Relaxed point defects in NaLi2Ga4SbTe6 (P1)

Each is one defect in a periodic cell, named by the atoms that it adds and removes. Nearby atoms may have rearranged, and its site needn't be the most stable one. Unless it was free, the lattice is the bulk crystal's, which may come from another functional.

Na in place of one Te atom (Ga16Li8Na5Sb4Te23, charge -3), relaxed in r2SCAN:
56
Lattice="0.031 9.0148 -7.3416 -8.9588 7.537 0.0307 3.9762 4.712 14.8064" pbc="T T T"
Ga 0.031 9.039 -7.121
Ga -6.428 13.075 -6.185
Te -5.126 14.422 -4.381
Li -1.253 6.252 -3.978
Te -2.51 11.09 -3.51
Ga -0.04 10.239 -3.065
Te -0.1 7.841 -1.986
Li -6.455 14.363 -1.987
Li -5.202 6.9 -1.847
Te -6.718 11.719 -1.284
Na -3.878 10.981 -0.875
Na -2.497 3.582 -0.812
Te -4.648 15.715 -0.367
Te -3.809 8.201 0.166
Ga -1.215 7.916 0.485
Te -2.209 12.883 0.756
Te -1.004 5.272 1.113
Ga 0.095 11.688 1.133
Ga -7.671 11.481 1.22
Ga -6.81 15.253 1.532
Sb -7.598 8.933 2.034
Li -4.033 14.531 2.232
Sb -0.151 9.397 2.413
Ga -4.876 8.197 2.789
Te -5.969 12.619 2.875
Te 1.445 13.178 2.912
Na -3.258 11.101 2.999
Li -2.477 4.846 3.384
Te -4.923 16.97 3.503
Ga -2.502 16.378 4.273
Ga -1.976 9.131 4.725
Te -0.94 6.55 4.95
Te -2.557 13.836 5.092
Li 1.53 5.359 5.151
Li 0.049 12.99 5.341
Na -4.854 9.465 5.769
Te 1.17 2.786 6.036
Na 2.877 9.566 6.192
Te 0.054 10.441 6.221
Ga -2.105 6.368 7.233
Te -6.129 14.279 7.216
Te 1.452 14.373 7.284
Ga -3.587 13.654 7.569
Te -3.585 11.097 8.206
Ga -1.06 10.326 8.546
Te -4.92 18.726 8.459
Sb -1.011 7.718 9.329
Sb -2.369 15.166 9.409
Ga 1.473 6.674 9.459
Ga 0.185 14.255 9.588
Te 0.088 11.762 10.471
Li -4.966 10.729 10.555
Te 2.735 8.179 11.232
Ga -3.793 14.827 11.726
Te -3.865 12.347 12.603
Te -1.433 8.895 13.497

Na in place of one Te atom (Ga16Li8Na5Sb4Te23, charge +2, atomic moments summing to 0.5 μB), relaxed in r2SCAN:
56
Lattice="0.031 9.0148 -7.3416 -8.9588 7.537 0.0307 3.9762 4.712 14.8064" pbc="T T T"
Ga -6.374 13.222 -6.324
Te -4.992 14.678 -4.587
Li -1.299 6.288 -4.185
Te -2.369 11.111 -3.665
Ga 0.071 10.259 -3.22
Te 0.034 7.81 -2.288
Li -6.399 14.348 -2.256
Li -5.139 7.032 -2.093
Te -6.506 11.766 -1.362
Na -2.51 3.515 -1.115
Na -3.5 11.438 -0.93
Te -3.582 8.469 -0.244
Te -4.66 14.97 0.033
Ga -8.818 7.653 0.076
Ga -1.073 7.713 0.119
Te -1.072 5.195 0.872
Ga -7.638 11.695 1.039
Ga -0.022 11.656 0.978
Sb -7.512 9.141 1.865
Sb 0.265 9.123 1.93
Ga -4.97 8.196 1.977
Ga -6.193 15.54 2.219
Na -3.203 12.561 2.485
Te 1.211 13.255 2.735
Te -6.332 13.028 2.989
Li -2.496 4.776 3.115
Te -4.867 17.325 3.599
Te -3.721 9.709 3.82
Ga -1.22 8.931 4.207
Ga -2.465 16.528 4.296
Te -1.324 6.412 5.068
Te -2.48 14.035 5.125
Li 1.18 5.456 5.304
Li 0.096 13.103 5.265
Li -4.807 12.07 5.409
Te 1.173 2.811 5.96
Te -0.064 10.476 5.981
Na 2.808 9.751 6.275
Na -5.159 8.886 6.499
Te -6.101 14.385 7.057
Te 1.593 14.394 7.15
Ga -2.279 6.82 7.415
Ga -3.538 13.916 7.591
Te -3.662 11.296 8.079
Ga -1.175 10.432 8.373
Te -4.822 18.895 8.396
Ga 1.542 6.735 9.316
Sb -0.961 7.887 9.378
Ga 0.277 14.319 9.416
Sb -2.239 15.365 9.385
Te 0.076 11.818 10.226
Li -5.107 11.058 10.424
Te 2.83 8.255 11.035
Ga -3.711 14.928 11.654
Te -3.792 12.444 12.444
Te -1.372 9.083 13.403

Na in place of one Te atom (Ga16Li8Na5Sb4Te23, charge -2, atomic moments summing to 0.5 μB), relaxed in r2SCAN:
56
Lattice="0.031 9.0148 -7.3416 -8.9588 7.537 0.0307 3.9762 4.712 14.8064" pbc="T T T"
Ga 0.054 9.08 -7.129
Ga -6.448 13.068 -6.17
Te -5.135 14.417 -4.37
Li -1.306 6.233 -4.007
Te -2.513 11.071 -3.549
Ga -0.041 10.244 -3.099
Te -0.114 7.823 -2.057
Li -6.498 14.353 -2.009
Li -5.158 6.969 -1.81
Te -6.731 11.732 -1.298
Na -2.518 3.513 -0.881
Na -3.889 10.981 -0.936
Te -4.772 15.634 -0.221
Te -3.759 8.262 0.246
Ga -1.173 7.832 0.406
Te -2.178 12.765 0.789
Te -1.091 5.227 1.062
Ga 0.198 11.668 1.081
Ga -7.727 11.536 1.177
Ga -6.488 15.547 1.921
Sb -7.574 8.993 2.023
Sb 0.002 9.301 2.279
Li -3.822 14.443 2.423
Ga -4.89 8.164 2.838
Te -6.152 12.885 2.856
Te 1.464 13.155 2.9
Na -3.562 11.095 2.97
Li -2.533 4.794 3.336
Te -4.843 17.055 3.636
Ga -2.39 16.386 4.329
Ga -1.837 9.22 4.51
Te -1.145 6.552 4.963
Te -2.522 13.841 5.089
Li 1.348 5.401 5.171
Li 0.075 12.947 5.327
Na -4.796 9.345 5.811
Te 1.221 2.781 5.98
Te 0.06 10.397 6.201
Na 2.891 9.576 6.304
Te -6.154 14.257 7.171
Ga -2.188 6.287 7.309
Te 1.464 14.337 7.258
Ga -3.61 13.65 7.549
Te -3.609 11.081 8.161
Ga -1.096 10.301 8.517
Te -4.906 18.785 8.496
Sb -1.016 7.69 9.326
Ga 1.48 6.648 9.424
Sb -2.377 15.157 9.393
Ga 0.179 14.23 9.549
Te 0.048 11.74 10.442
Li -4.929 10.803 10.553
Te 2.732 8.168 11.186
Ga -3.799 14.826 11.714
Te -3.833 12.359 12.608
Te -1.418 8.953 13.534

Na in place of one Sb atom (Ga16Li8Na5Sb3Te24, charge +2), loosely relaxed in r2SCAN:
56
Lattice="0.031 9.0148 -7.3416 -8.9588 7.537 0.0307 3.9762 4.712 14.8064" pbc="T T T"
Ga -6.329 13.375 -6.413
Li -1.398 6.316 -4.169
Te -2.373 11.067 -3.852
Li -5.094 7.105 -2.069
Te 0.094 7.48 -2.107
Ga -1.029 9.82 -2.042
Li -6.1 14.541 -1.946
Te 0.708 11.646 -1.335
Te -6.9 12.001 -1.308
Na -2.314 3.955 -1.166
Na -4.007 11.345 -1.158
Te -3.167 8.364 -0.313
Te -4.876 15.953 -0.007
Ga -0.698 7.359 0.465
Te -2.414 12.749 1.007
Ga -0.007 11.721 1.234
Te -1.033 4.968 1.272
Ga -7.548 11.121 1.335
Ga -4.051 8.197 2.078
Sb 0.336 9.156 2.121
Ga -6.113 15.646 2.307
Te -5.138 5.96 2.769
Na -7.662 8.275 2.855
Te -6.278 13.096 2.88
Te 1.423 13.187 2.882
Li -3.712 12.517 3.335
Li -2.602 4.921 3.449
Te -3.503 9.784 3.972
Te -4.913 17.297 4.009
Ga -2.451 16.521 4.33
Ga -1.021 8.862 4.441
Li 1.164 5.257 5.075
Li 0.029 13.008 5.233
Te -2.452 14.054 5.193
Te -1.279 6.414 5.28
Te 0.133 10.465 6.157
Na -5.338 9.761 6.438
Na 2.932 9.554 6.835
Te -6.268 14.131 7.034
Te 1.334 14.699 6.976
Ga -3.679 13.885 7.512
Ga -2.387 6.293 7.676
Te -3.546 11.344 8.213
Ga -1.151 10.33 8.448
Te -4.758 19.341 8.554
Ga 1.416 6.646 9.306
Ga 0.072 14.358 9.321
Sb -2.402 15.491 9.269
Sb -1.052 7.788 9.386
Te 0.066 11.908 10.223
Li -4.936 10.915 10.499
Te 2.736 8.314 10.873
Ga -3.785 15.204 11.58
Te -3.694 12.657 12.334
Te -1.311 9.179 13.383
Ga 3.652 4.715 14.24

Na in place of one Sb atom (Ga16Li8Na5Sb3Te24, charge +4), relaxed in r2SCAN:
56
Lattice="0.031 9.0148 -7.3416 -8.9588 7.537 0.0307 3.9762 4.712 14.8064" pbc="T T T"
Te -4.897 14.486 -4.557
Li -1.393 6.292 -4.095
Te -2.356 11.039 -3.868
Ga -0.559 10.072 -2.402
Te 0.064 7.636 -2.149
Li -6.195 14.608 -2.131
Te -6.651 11.923 -1.493
Na -2.474 3.657 -1.09
Na -3.778 11.277 -1.124
Te -3.524 8.325 -0.327
Te -4.894 15.729 -0.046
Ga -1.005 7.727 0.273
Ga -7.613 12.553 0.771
Te -2.295 12.734 0.975
Te -1.157 5.216 1.068
Ga 0.09 11.776 1.311
Ga -4.089 7.757 2.075
Sb 0.235 9.2 2.092
Ga -6.175 15.866 2.219
Te -6.291 13.189 2.886
Te 1.464 13.198 2.985
Li -3.692 12.311 3.186
Na -6.673 10.096 3.283
Li -2.365 4.751 3.477
Te -3.618 9.579 3.82
Te -4.989 17.294 4.023
Ga -2.557 16.385 4.31
Ga -1.057 8.854 4.463
Te -2.675 13.917 5.14
Li 1.16 5.405 5.197
Li -0.153 13.006 5.185
Te -1.317 6.41 5.274
Te 0.955 2.773 6.058
Te 0.02 10.484 6.152
Na -5.105 9.53 6.512
Na 2.815 9.579 6.854
Ga 3.609 13.489 7.002
Te 1.266 14.471 7.042
Te 2.67 6.638 7.101
Ga -3.723 13.776 7.548
Ga -2.358 6.276 7.696
Te -3.597 11.273 8.304
Ga -2.391 17.879 8.402
Ga -1.196 10.295 8.484
Te -4.719 19.176 8.659
Sb -2.421 15.323 9.316
Ga 1.367 6.632 9.374
Sb -1.099 7.758 9.424
Ga 0.054 14.184 9.387
Te 0.052 11.767 10.304
Li -4.91 10.923 10.605
Te 2.656 8.286 10.991
Ga -3.928 15.017 11.552
Te -3.723 12.576 12.514
Li -1.193 11.573 12.746
Te -1.403 8.972 13.38

Na in place of one Sb atom (Ga16Li8Na5Sb3Te24, charge -2), loosely relaxed in r2SCAN:
56
Lattice="0.031 9.0148 -7.3416 -8.9588 7.537 0.0307 3.9762 4.712 14.8064" pbc="T T T"
Ga -6.364 13.29 -6.18
Te -8.448 14.905 -6.196
Te -4.796 14.432 -4.378
Li -1.261 6.415 -4.313
Te -2.506 10.891 -3.613
Ga -0.02 10.021 -3.353
Te -0.019 7.643 -2.191
Li -6.383 14.365 -2.117
Te -6.649 11.778 -1.447
Na -3.85 10.89 -0.955
Te -3.697 8.009 -0.222
Te -4.937 15.726 -0.17
Ga -1.158 7.456 0.166
Ga -7.86 11.017 0.804
Te -1.183 4.908 0.854
Te -2.374 12.703 0.965
Ga 0.058 11.711 1.157
Ga -7.581 8.449 1.837
Sb 0.125 9.081 1.947
Ga -5.083 7.887 2.026
Ga -6.298 15.647 2.097
Te -6.492 13.063 2.715
Te 1.401 13.262 2.841
Li -3.851 12.387 3.235
Li -2.273 4.56 3.284
Na -6.454 10.312 3.562
Te -3.643 9.554 3.716
Te -5.04 17.241 3.816
Ga -1.169 8.805 4.332
Ga -2.572 16.465 4.319
Te -2.615 13.968 5.109
Te -1.247 6.335 5.194
Li 1.353 5.419 5.271
Li -0.002 13.178 5.305
Te 0.941 2.724 5.992
Te -0.118 10.492 6.048
Na -5.063 9.589 6.487
Na 2.869 10.192 6.695
Te 2.714 7.03 7.066
Te 1.57 14.249 7.182
Ga -3.693 13.951 7.537
Ga -2.397 6.235 7.591
Te -3.667 11.403 8.323
Ga -1.24 10.377 8.466
Sb -1.153 7.786 9.348
Ga 0.133 14.311 9.26
Sb -2.378 15.386 9.311
Ga 1.415 6.807 9.366
Te 0.041 11.804 10.247
Li -4.928 11.073 10.738
Te 2.721 8.404 10.992
Ga -3.809 14.933 11.547
Li -1.495 11.713 12.566
Te -4.009 12.694 12.698
Te -1.513 9.077 13.404
Na 1.274 8.008 13.612

Na in place of one Sb atom (Ga16Li8Na5Sb3Te24, charge -4), loosely relaxed in r2SCAN:
56
Lattice="0.031 9.0148 -7.3416 -8.9588 7.537 0.0307 3.9762 4.712 14.8064" pbc="T T T"
Ga -6.406 13.111 -6.202
Te -4.952 14.531 -4.514
Ga -0.025 10.143 -3.572
Te -2.59 10.992 -3.574
Te -0.057 7.759 -2.269
Li -6.419 14.497 -2.197
Te -6.696 11.917 -1.464
Na -2.492 3.277 -0.942
Na -3.904 11.087 -0.882
Te -3.725 8.181 -0.34
Te -4.924 15.826 -0.164
Ga -1.196 7.646 0.088
Te -1.161 5.172 0.933
Ga -7.82 11.287 0.944
Te -2.326 12.786 1.041
Ga -8.087 8.541 1.207
Ga 0.152 11.8 1.162
Ga -5.431 7.992 1.75
Sb 0.148 9.173 1.941
Ga -6.247 15.743 2.164
Te -6.43 13.188 2.757
Te 1.444 13.243 3.019
Li -2.464 4.671 3.227
Li -3.847 12.365 3.266
Na -6.578 10.22 3.36
Te -3.69 9.571 3.601
Te -4.931 17.322 3.898
Ga -1.249 8.865 4.261
Ga -2.485 16.456 4.358
Te -2.586 13.936 5.147
Li 1.305 5.391 5.241
Te -1.273 6.37 5.153
Li 0.036 13.156 5.447
Te 0.941 2.752 5.987
Te -0.107 10.447 6.068
Na -5.053 9.664 6.334
Na 2.789 9.802 6.661
Te -6.229 14.349 7.188
Te 1.668 14.194 7.325
Ga -2.397 6.271 7.556
Ga -3.647 13.832 7.588
Te -3.618 11.284 8.354
Te -4.611 19.125 8.43
Ga -1.161 10.317 8.505
Sb -1.098 7.733 9.363
Ga 0.179 14.259 9.387
Sb -2.337 15.246 9.365
Ga 1.454 6.726 9.487
Te 0.116 11.718 10.302
Li 2.796 10.96 10.514
Li -4.878 11.074 10.784
Te 2.755 8.276 11.136
Ga -3.723 14.889 11.655
Li -1.375 11.576 12.63
Te -3.888 12.617 12.802
Te -1.322 8.941 13.47

Na in place of one Sb atom (Ga16Li8Na5Sb3Te24, charge +3, atomic moments summing to 0.5 μB), relaxed in r2SCAN:
56
Lattice="0.031 9.0148 -7.3416 -8.9588 7.537 0.0307 3.9762 4.712 14.8064" pbc="T T T"
Ga -6.292 13.231 -6.307
Te -4.787 14.536 -4.571
Li -1.382 6.291 -4.11
Te -2.237 11.011 -3.965
Ga -0.588 9.956 -2.378
Li -6.135 14.574 -2.172
Te 0.098 7.548 -2.104
Li -5.111 6.936 -2.026
Te -6.583 11.882 -1.478
Na -3.671 11.283 -1.215
Na -2.514 3.65 -1.124
Te -3.474 8.367 -0.308
Te -4.913 15.774 -0.033
Ga -1.041 7.67 0.318
Ga -7.588 12.514 0.767
Te -2.354 12.726 1.019
Te -1.135 5.141 1.055
Ga 0.034 11.732 1.297
Ga -4.695 8.037 1.974
Sb 0.199 9.165 2.12
Ga -6.207 15.856 2.235
Te -6.295 13.176 2.896
Te 1.444 13.188 2.934
Na -6.817 9.978 3.165
Li -3.702 12.29 3.279
Li -2.307 4.76 3.472
Te -3.63 9.597 3.832
Te -4.985 17.275 4.043
Ga -2.533 16.415 4.341
Ga -1.16 8.858 4.467
Li 1.173 5.379 5.218
Li -0.122 12.934 5.174
Te -2.619 13.939 5.165
Te -1.301 6.4 5.304
Te 0.891 2.722 6.056
Te 0.055 10.427 6.161
Na -5.131 9.581 6.461
Na 2.889 9.653 6.937
Ga 3.641 13.503 6.99
Te 1.277 14.45 7
Te -6.264 14.221 7.121
Ga -3.699 13.792 7.563
Ga -2.385 6.26 7.703
Te -3.59 11.276 8.298
Ga -1.183 10.298 8.475
Te -4.65 19.287 8.733
Sb -2.393 15.345 9.319
Ga 1.369 6.641 9.36
Sb -1.107 7.759 9.425
Ga 0.082 14.194 9.367
Te 0.058 11.776 10.297
Li -4.936 10.893 10.583
Te 2.689 8.281 10.981
Ga -3.884 15.018 11.557
Te -3.713 12.553 12.467
Te -1.428 9.034 13.415

Na in place of one Sb atom (Ga16Li8Na5Sb3Te24, charge +1, atomic moments summing to 0.6 μB), relaxed in r2SCAN:
56
Lattice="0.031 9.0148 -7.3416 -8.9588 7.537 0.0307 3.9762 4.712 14.8064" pbc="T T T"
Ga -6.265 13.446 -6.301
Li -1.389 6.299 -4.137
Te -2.119 10.974 -4.048
Ga -7.678 10.459 -3.185
Li -6.032 14.628 -2.182
Te 0.161 7.467 -2.143
Li -4.951 7.157 -2.022
Ga -1.165 9.699 -1.97
Na -3.625 11.638 -1.36
Te -6.569 11.966 -1.361
Te 0.637 11.546 -1.269
Na -2.405 3.865 -1.107
Te -3.099 8.566 -0.375
Te -4.898 15.837 0.033
Ga -0.749 7.394 0.396
Te -0.876 4.944 1.172
Ga -7.277 11.378 1.23
Te -2.417 12.714 1.187
Ga -0.007 11.656 1.3
Ga -5.008 8.947 1.715
Sb 0.283 9.082 2.17
Ga -6.152 15.65 2.348
Te -5.017 6.089 2.61
Na -7.872 8.282 2.907
Te 1.45 13.168 2.905
Te -6.225 13.103 3.05
Li -2.6 4.919 3.253
Li -3.674 12.394 3.559
Te -3.629 9.691 3.932
Te -4.908 17.3 4.017
Ga -1.232 8.762 4.407
Ga -2.436 16.542 4.368
Li 1.134 5.193 5.229
Li -0.03 12.871 5.187
Te -1.354 6.291 5.285
Te -2.441 14.086 5.265
Te 0.046 10.336 6.109
Na -5.346 9.66 6.431
Na 2.891 9.601 6.823
Ga 3.654 13.658 6.86
Te 1.286 14.588 6.885
Te -6.252 14.178 7.11
Ga -3.66 13.887 7.591
Ga -2.389 6.222 7.726
Te -3.579 11.321 8.224
Ga -1.177 10.309 8.433
Te -4.769 19.338 8.57
Ga 0.112 14.333 9.295
Sb -2.357 15.504 9.305
Ga 1.434 6.657 9.385
Sb -1.057 7.775 9.409
Te 0.064 11.876 10.197
Li -4.901 10.928 10.543
Te 2.792 8.295 10.982
Te -3.624 12.634 12.388
Te -1.35 9.215 13.416

Na in place of one Sb atom (Ga16Li8Na5Sb3Te24, charge -1, atomic moments summing to 0.6 μB), relaxed in r2SCAN:
56
Lattice="0.031 9.0148 -7.3416 -8.9588 7.537 0.0307 3.9762 4.712 14.8064" pbc="T T T"
Ga -6.379 13.289 -6.24
Te -8.517 14.931 -6.169
Te -4.871 14.453 -4.415
Li -1.279 6.367 -4.271
Te -2.508 10.903 -3.583
Ga -0.015 10.039 -3.316
Te -0.034 7.642 -2.194
Li -6.391 14.381 -2.112
Te -6.661 11.784 -1.446
Na -3.865 10.907 -0.918
Te -3.709 8.009 -0.244
Te -4.937 15.719 -0.178
Ga -1.156 7.489 0.172
Ga -7.839 11.096 0.843
Te -1.189 4.953 0.889
Te -2.374 12.711 0.973
Ga 0.044 11.708 1.163
Ga -7.592 8.474 1.87
Sb 0.128 9.088 1.948
Ga -5.067 7.921 2.005
Ga -6.297 15.65 2.081
Te -6.494 13.066 2.708
Te 1.41 13.253 2.826
Li -3.843 12.396 3.238
Li -2.317 4.579 3.287
Na -6.444 10.33 3.593
Te -3.645 9.554 3.701
Te -5.035 17.225 3.81
Ga -1.174 8.787 4.317
Ga -2.568 16.452 4.293
Te -2.571 13.965 5.111
Te -1.271 6.324 5.182
Li 1.334 5.425 5.266
Li 0.035 13.118 5.28
Te 0.939 2.727 6.003
Te -0.119 10.461 6.046
Na -5.063 9.579 6.494
Na 2.875 10.154 6.681
Te 2.726 7.023 7.054
Te 1.601 14.295 7.174
Ga -3.688 13.927 7.516
Ga -2.401 6.233 7.586
Te -3.663 11.396 8.329
Ga -1.248 10.36 8.453
Ga 1.42 6.787 9.348
Sb -1.143 7.779 9.338
Ga 0.183 14.295 9.316
Sb -2.362 15.375 9.281
Te 0.047 11.788 10.239
Li -4.932 11.043 10.724
Te 2.754 8.338 11.001
Ga -3.758 14.909 11.553
Li -1.488 11.717 12.553
Te -4.047 12.664 12.722
Te -1.518 9.082 13.384
Na 1.306 8.097 13.629

Na in place of one Sb atom (Ga16Li8Na5Sb3Te24, charge -3, atomic moments summing to 0.6 μB), loosely relaxed in r2SCAN:
56
Lattice="0.031 9.0148 -7.3416 -8.9588 7.537 0.0307 3.9762 4.712 14.8064" pbc="T T T"
Ga -6.363 13.164 -6.17
Te -4.853 14.482 -4.441
Te -2.557 10.928 -3.604
Ga -0.039 10.04 -3.538
Te -0.048 7.687 -2.247
Li -6.403 14.452 -2.162
Te -6.67 11.874 -1.463
Na -3.882 11.011 -0.922
Te -3.703 8.118 -0.29
Te -4.942 15.795 -0.157
Ga -1.173 7.567 0.121
Te -1.172 5.058 0.895
Ga -7.815 11.219 0.886
Te -2.361 12.756 1.008
Ga 0.091 11.756 1.134
Ga -7.766 8.493 1.439
Ga -5.232 7.922 1.878
Sb 0.134 9.136 1.943
Ga -6.266 15.714 2.154
Te -6.459 13.137 2.744
Te 1.422 13.261 2.895
Li -2.353 4.608 3.268
Li -3.853 12.367 3.259
Na -6.556 10.245 3.425
Te -3.701 9.554 3.654
Te -4.966 17.32 3.865
Ga -1.232 8.837 4.285
Ga -2.514 16.482 4.346
Te -2.602 13.968 5.118
Te -1.263 6.362 5.179
Li 1.326 5.402 5.267
Li 0.017 13.191 5.357
Te 0.907 2.733 5.954
Te -0.145 10.488 6.036
Na -5.104 9.649 6.409
Na 2.811 10.057 6.672
Te 2.721 6.962 7.096
Te 1.61 14.159 7.28
Ga -3.678 13.9 7.547
Ga -2.41 6.266 7.575
Te -3.657 11.357 8.34
Ga -1.213 10.356 8.473
Te -4.521 19.321 8.552
Sb -1.131 7.774 9.349
Ga 0.141 14.25 9.34
Sb -2.36 15.283 9.349
Ga 1.429 6.775 9.405
Te 0.067 11.732 10.291
Li 2.746 10.992 10.51
Li -4.899 11.117 10.786
Te 2.74 8.297 11.081
Ga -3.753 14.895 11.624
Li -1.414 11.604 12.634
Te -3.912 12.661 12.838
Te -1.365 8.977 13.467
Na 1.428 7.932 13.771

Na in place of one Ga atom (Ga15Li8Na5Sb4Te24, charge -2), relaxed in r2SCAN:
56
Lattice="0.031 9.0148 -7.3416 -8.9588 7.537 0.0307 3.9762 4.712 14.8064" pbc="T T T"
Ga -6.443 13.08 -6.182
Te -4.99 14.175 -4.401
Li -1.245 6.312 -4.024
Te -2.526 11.103 -3.522
Ga -0.068 10.304 -3.172
Te 0.203 7.855 -2.261
Li -6.272 14.385 -2.096
Te -6.767 11.853 -1.279
Na -2.622 3.529 -0.949
Na -3.925 11.14 -0.835
Te -3.543 8.267 -0.551
Te -4.877 15.837 -0.222
Ga -1.113 7.807 0.022
Ga 0.037 0.242 0.278
Te -1.211 5.321 0.932
Te -2.309 12.849 0.991
Ga -7.861 11.696 1.144
Ga 0.098 11.783 1.084
Sb 0.176 9.223 1.929
Na -4.79 7.897 2.041
Sb -7.572 9.223 2.037
Ga -6.28 15.726 2.01
Te -6.376 13.206 2.815
Te 1.433 13.188 2.917
Li -2.419 4.751 3.254
Li -3.756 12.528 3.263
Te -3.499 9.929 3.714
Te -4.935 17.205 3.769
Ga -1.211 9.027 4.31
Ga -2.489 16.402 4.334
Te -1.289 6.499 5.106
Li 1.248 5.518 5.193
Te -2.507 13.929 5.216
Li 0.066 12.999 5.33
Te 1.021 2.923 5.969
Te 0.107 10.414 6.141
Na -5.067 9.661 6.172
Na 2.934 9.566 6.506
Te -6.182 14.23 7.208
Te 1.457 14.373 7.276
Ga -2.341 6.33 7.525
Ga -3.623 13.688 7.633
Te -3.56 11.149 8.31
Ga -1.073 10.317 8.501
Te -4.848 18.934 8.508
Sb -1.058 7.744 9.379
Sb -2.411 15.204 9.415
Ga 1.446 6.688 9.461
Ga 0.157 14.301 9.565
Te 0.105 11.76 10.359
Li -4.949 10.922 10.648
Te 2.712 8.25 11.17
Ga -3.806 14.939 11.737
Li -1.276 11.592 12.734
Te -3.873 12.49 12.651
Te -1.5 8.986 13.487

Na in place of one Ga atom (Ga15Li8Na5Sb4Te24, charge -1, atomic moments summing to 0.6 μB), loosely relaxed in r2SCAN:
56
Lattice="0.031 9.0148 -7.3416 -8.9588 7.537 0.0307 3.9762 4.712 14.8064" pbc="T T T"
Te -4.838 14.074 -4.479
Li -1.252 6.316 -3.996
Ga -0.088 10.347 -3.096
Te -2.711 10.81 -3.091
Te 0.329 7.858 -2.311
Li -6.12 14.324 -2.138
Te -6.672 11.797 -1.291
Na -2.62 3.536 -0.908
Te -3.394 8.366 -0.79
Te -4.832 15.903 -0.295
Ga -0.945 7.856 -0.023
Ga 0.023 0.216 0.318
Na -4.456 10.849 0.521
Te -2.276 12.861 0.842
Te -1.247 5.409 0.948
Ga -7.887 11.784 1.071
Ga 0.143 11.864 1.056
Na -4.953 7.757 1.832
Sb 0.259 9.29 1.879
Ga -6.201 15.765 1.949
Sb -7.688 9.315 2.053
Te -6.309 13.228 2.721
Te 1.44 13.242 2.921
Li -3.638 12.543 3.219
Li -2.294 4.577 3.389
Te -3.544 9.851 3.452
Te -4.928 17.216 3.763
Ga -1.222 9.036 4.169
Ga -2.485 16.414 4.296
Te -1.254 6.54 5.05
Li 1.316 5.609 5.139
Te -2.483 13.951 5.203
Li 0.107 13.098 5.378
Te 1.07 2.997 5.942
Na -5.019 9.699 5.987
Te -0.008 10.465 6.046
Na 2.839 9.698 6.478
Te -6.173 14.339 7.194
Te 1.444 14.413 7.429
Ga -2.315 6.364 7.466
Ga -3.645 13.69 7.595
Te -3.637 11.144 8.238
Ga -1.156 10.296 8.419
Ga -2.444 17.717 8.621
Te -4.807 18.917 8.555
Sb -1.056 7.751 9.342
Ga 1.461 6.734 9.445
Sb -2.44 15.15 9.435
Ga 0.097 14.219 9.679
Te 0.062 11.656 10.317
Li -4.954 10.925 10.613
Te 2.7 8.263 11.209
Ga -3.836 14.921 11.754
Li -1.337 11.556 12.674
Te -3.915 12.475 12.684
Te -1.497 8.968 13.488

Li in place of one Te atom (Ga16Li9Na4Sb4Te23, charge +1), relaxed in r2SCAN:
56
Lattice="0.031 9.0148 -7.3416 -8.9588 7.537 0.0307 3.9762 4.712 14.8064" pbc="T T T"
Ga -6.352 13.202 -6.346
Li -1.257 6.317 -4.181
Te -2.367 11.104 -3.584
Ga 0.131 10.334 -3.175
Te 0.062 7.849 -2.294
Li -6.385 14.34 -2.303
Li -5.108 6.986 -2.082
Te -6.426 11.758 -1.385
Na -2.473 3.518 -1.125
Na -3.353 11.583 -0.717
Te -3.57 8.507 -0.29
Te -4.706 14.992 0.028
Ga -8.798 7.663 0.08
Ga -1.041 7.795 0.13
Te -1.045 5.244 0.836
Ga -7.617 11.723 1.003
Ga -0.523 12.029 0.956
Ga -4.956 8.24 1.928
Sb -7.51 9.172 1.859
Sb 0.228 9.335 1.879
Ga -6.283 15.624 2.176
Te -5 5.686 2.704
Te 1.307 13.207 2.713
Li -3.596 12.5 2.841
Te -6.364 13.083 2.976
Li -2.476 4.745 3.078
Te -4.855 17.31 3.605
Te -3.709 9.764 3.772
Ga -1.189 8.935 4.146
Ga -2.458 16.462 4.243
Te -2.483 13.952 5.027
Te -1.358 6.408 5.053
Li 0.146 13.105 5.215
Li 1.121 5.39 5.295
Li -5.11 11.887 5.564
Te -0.048 10.466 5.968
Te 1.229 2.778 6.058
Na 2.817 9.711 6.276
Na -5.093 8.821 6.413
Te -6.094 14.346 7.064
Te 1.607 14.399 7.174
Ga -2.266 6.669 7.446
Ga -3.513 13.861 7.52
Te -3.633 11.253 8.084
Ga -1.144 10.376 8.354
Te -4.799 18.891 8.373
Sb -2.217 15.331 9.342
Ga 1.595 6.672 9.378
Sb -0.928 7.821 9.357
Ga 0.313 14.314 9.455
Te 0.094 11.785 10.222
Li -5.057 11.044 10.444
Te 2.884 8.274 11.033
Ga -3.661 14.927 11.644
Te -3.754 12.445 12.454
Te -1.36 9.009 13.37
